Relaxed crystal structures

AgCdAlTe3 (Cm), relaxed in HSE06+D3:
{"group": "Cm", "cell": {"a": 14.666, "b": 4.367, "c": 6.37, "beta": 115.73}, "sites": [["Ag", "2a", 0, 0, 0], ["Cd", "2a", 0.3279, 0, 0.326], ["Al", "2a", 0.6595, 0, 0.6442], ["Te", "2a", 0.1606, 0, 0.8843], ["Te", "2a", 0.5015, 0, 0.2584], ["Te", "2a", 0.8239, 0, 0.591]]}

Cd3Te2Se (Cc), relaxed in HSE06+D3:
{"group": "Cc", "cell": {"a": 7.721, "b": 13.403, "c": 7.715, "beta": 109.02}, "sites": [["Cd", "4a", 0, 0.0759, 0], ["Cd", "4a", 0.0035, 0.2405, 0.5187], ["Cd", "4a", 0.0234, 0.4165, 0.0201], ["Te", "4a", 0.3827, 0.0847, 0.1381], ["Te", "4a", 0.3841, 0.2531, 0.6374], ["Se", "4a", 0.3837, 0.4201, 0.1383]]}

Hg3CdTe4 (P-43m), relaxed in HSE06+D3:
{"group": "P-43m", "cell": {"a": 6.443}, "sites": [["Hg", "3c", 0, 0.5, 0.5], ["Cd", "1a", 0, 0, 0], ["Te", "4e", 0.2498, 0.2498, 0.2498]]}

BaCdOTe (P63mc), relaxed in HSE06+D3:
{"group": "P6_3mc", "cell": {"a": 4.379, "c": 12.969}, "sites": [["Ba", "2b", "1/3", "2/3", 0], ["Cd", "2a", 0, 0, 0.2071], ["O", "2a", 0, 0, 0.0445], ["Te", "2b", "1/3", "2/3", 0.2976]]}

BaCdOTe (P4/nmm), relaxed in HSE06+D3:
{"group": "P4/nmm", "origin": 2, "cell": {"a": 4.599, "c": 9.353}, "sites": [["Ba", "2c", 0.25, 0.25, 0.1073], ["Cd", "2b", 0.75, 0.25, 0.5], ["O", "2a", 0.75, 0.25, 0], ["Te", "2c", 0.25, 0.25, 0.6883]]}

KNdCdTe3 (Cmcm), relaxed in HSE06+D3:
{"group": "Cmcm", "cell": {"a": 4.465, "b": 15.041, "c": 11.75}, "sites": [["K", "4c", 0, 0.245, 0.25], ["Nd", "4a", 0, 0, 0], ["Cd", "4c", 0, 0.5358, 0.25], ["Te", "4c", 0, 0.9187, 0.25], ["Te", "8f", 0, 0.3587, 0.5555]]}
